Relaxed crystal structures

RbIn(CO3)2 (R-3), relaxed in HSE06:
{"group": "R-3", "cell": {"a": 4.991, "c": 19.828}, "sites": [["In", "3a", 0, 0, 0], ["Rb", "3b", 0, 0, 0.5], ["C", "6c", 0, 0, 0.2725], ["O", "18f", 0.2742, 0.0407, 0.2708]]}

RbIn(SeO3)2 (P-3m1), relaxed in HSE06:
{"group": "P-3m1", "cell": {"a": 5.578, "c": 7.569}, "sites": [["In", "1a", 0, 0, 0], ["Rb", "1b", 0, 0, 0.5], ["Se", "2d", "1/3", "2/3", 0.2603], ["O", "6i", 0.1723, 0.3446, 0.1794]]}

NaIn(CO3)2 (R-3), relaxed in HSE06:
{"group": "R-3", "cell": {"a": 4.87, "c": 16.637}, "sites": [["In", "3a", 0, 0, 0], ["Na", "3b", 0, 0, 0.5], ["C", "6c", 0, 0, 0.2593], ["O", "18f", 0.2709, 0.0175, 0.2583]]}

LiIn(CO3)2 (R-3), relaxed in HSE06:
{"group": "R-3", "cell": {"a": 4.742, "c": 15.505}, "sites": [["In", "3a", 0, 0, 0], ["Li", "3b", 0, 0, 0.5], ["C", "6c", 0, 0, 0.2522], ["O", "18f", 0.2678, -0.0037, 0.2519]]}

KIn(CO3)2 (R-3), relaxed in HSE06:
{"group": "R-3", "cell": {"a": 4.967, "c": 18.765}, "sites": [["In", "3a", 0, 0, 0], ["K", "3b", 0, 0, 0.5], ["C", "6c", 0, 0, 0.2688], ["O", "18f", 0.2736, 0.0361, 0.2672]]}

KIn(CO3)2 (C2/c), relaxed in HSE06:
{"group": "C2/c", "cell": {"a": 10.325, "b": 11.935, "c": 5.591, "beta": 99.99}, "sites": [["In", "4e", 0, -0.0314, 0.25], ["K", "4e", 0, 0.6163, 0.25], ["C", "8f", 0.2572, 0.851, 0.2317], ["O", "8f", 0.1446, 0.8298, 0.2772], ["O", "8f", 0.3003, 0.788, 1.0543], ["O", "8f", 0.338, 0.9209, 0.3201]]}

NaIn(CO3)2 (C2/c), relaxed in HSE06:
{"group": "C2/c", "cell": {"a": 8.273, "b": 9.429, "c": 6.266, "beta": 106.48}, "sites": [["In", "4e", 0, 0.1694, 0.25], ["Na", "4e", 0, 0.6188, 0.25], ["C", "8f", 0.2263, 0.9, 0.2244], ["O", "8f", 0.1147, 0.8191, 0.1011], ["O", "8f", 0.3668, 0.849, 0.3405], ["O", "8f", 0.2042, 0.0334, 0.2372]]}

LiIn(CO3)2 (C2/c), relaxed in HSE06:
{"group": "C2/c", "cell": {"a": 7.998, "b": 9.452, "c": 5.991, "beta": 107}, "sites": [["In", "4e", 0, 0.1684, 0.25], ["Li", "4e", 0, 0.6618, 0.25], ["C", "8f", 0.2385, 0.903, 0.2501], ["O", "8f", 0.1193, 0.8243, 0.1191], ["O", "8f", 0.3785, 0.8456, 0.3773], ["O", "8f", 0.2211, 0.0365, 0.2582]]}

NaIn(CO3)2 (Pbcn), relaxed in HSE06:
{"group": "Pbcn", "cell": {"a": 8.229, "b": 8.975, "c": 6.439}, "sites": [["In", "4c", 0, 0.1755, 0.25], ["Na", "4c", 0, 0.6116, 0.25], ["C", "8d", 0.2256, 0.9073, 0.1143], ["O", "8d", 0.1069, 0.8264, 0.0553], ["O", "8d", 0.3727, 0.8603, 0.1071], ["O", "8d", 0.2049, 0.0392, 0.1824]]}

KIn(CO3)2 (Pbcn), relaxed in r2SCAN:
{"group": "Pbcn", "cell": {"a": 8.414, "b": 9.274, "c": 6.65}, "sites": [["In", "4c", 0, 0.164, 0.25], ["K", "4c", 0, 0.5983, 0.25], ["C", "8d", 0.2153, 0.8945, 0.1227], ["O", "8d", 0.1003, 0.8234, 0.0441], ["O", "8d", 0.3564, 0.8417, 0.1315], ["O", "8d", 0.1948, 0.0216, 0.1947]]}

RbIn(CO3)2 (C2/c), relaxed in HSE06:
{"group": "C2/c", "cell": {"a": 8.798, "b": 9.467, "c": 7.145, "beta": 113.04}, "sites": [["In", "4e", 0, 0.1545, 0.25], ["Rb", "4e", 0, 0.6027, 0.25], ["C", "8f", 0.2124, 0.8926, 0.2148], ["O", "8f", 0.088, 0.8382, 0.0723], ["O", "8f", 0.352, 0.8303, 0.2891], ["O", "8f", 0.2012, 0.0112, 0.2953]]}

NaIn(CO3)2 (P21/c), relaxed in r2SCAN:
{"group": "P2_1/n", "cell": {"a": 4.556, "b": 6.277, "c": 7.969, "beta": 91.55}, "sites": [["In", "2a", 0, 0, 0], ["Na", "2d", 0.5, 0.5, 0], ["C", "4e", 0.4914, 0.1403, 0.2422], ["O", "4e", 0.6344, 0.1661, 0.1072], ["O", "4e", 0.6033, 0.1972, 0.3852], ["O", "4e", 0.2307, 0.0624, 0.235]]}

NaIn(CO3)2 (P2/c), relaxed in HSE06:
{"group": "P2/n", "cell": {"a": 7.978, "b": 4.869, "c": 6.389, "beta": 107.83}, "sites": [["In", "2e", 0.25, 0.8006, 0.25], ["Na", "2f", 0.75, 0.8053, 0.25], ["C", "4g", 0.0065, 0.3007, 0.2295], ["O", "4g", 0.8691, 0.1873, 0.101], ["O", "4g", 0.1269, 0.1529, 0.3563], ["O", "4g", 0.0194, 0.5632, 0.2383]]}

NaIn(CO3)2 (Pbca), relaxed in HSE06:
{"group": "Pbca", "cell": {"a": 16.194, "b": 9.242, "c": 6.298}, "sites": [["In", "8c", 0.876, 0.9228, 0.3494], ["Na", "8c", 0.8772, 0.3639, 0.3522], ["C", "8c", 0.9869, 0.6481, 0.237], ["C", "8c", 0.7612, 0.6592, 0.4817], ["O", "8c", 0.9327, 0.5652, 0.1546], ["O", "8c", 0.0565, 0.5971, 0.2982], ["O", "8c", 0.9755, 0.7833, 0.262], ["O", "8c", 0.821, 0.5779, 0.5377], ["O", "8c", 0.6866, 0.6135, 0.48], ["O", "8c", 0.7722, 0.7909, 0.4262]]}
